Relaxed surfaces of Er4Mg3Si2 (Cmmm)

Miller indices refer to the conventional cell with roughly a = 10.9 Å, b = 9.7 Å, c = 4.1 Å. A slab's termination, or an adsorbate's site, needn't be the most stable one. Unless it was free, the lattice is the bulk crystal's, which may come from another functional.

A (010) slab (12 Er, 9 Mg and 6 Si atoms), relaxed in r2SCAN with the first 12 atoms held:
27
Lattice="4.2281 0 0 0 10.8624 0 0 0 28.7777" pbc="T T F"
Er 0 0 11.784
Mg 2.114 2.716 12.317
Mg 2.114 8.147 12.317
Er 0 5.431 12.849
Mg 2.114 0 14.655
Er 0 2.324 14.655
Si 2.114 4.25 14.655
Si 2.114 6.612 14.655
Er 0 8.538 14.655
Er 0 5.431 16.461
Mg 2.114 2.716 16.994
Mg 2.114 8.147 16.994
Mg 2.114 2.806 7.548
Mg 2.114 8.056 7.548
Er 0 0 8.331
Er 0 3.088 9.904
Er 0 7.774 9.904
Si 2.114 1.175 9.996
Mg 2.114 5.431 10.041
Si 2.114 9.687 9.996
Er 0 0 17.483
Mg 2.114 5.431 18.922
Si 2.114 1.237 19.431
Er 0 3.106 19.374
Er 0 7.756 19.374
Si 2.114 9.625 19.431
Er 0 0 20.83
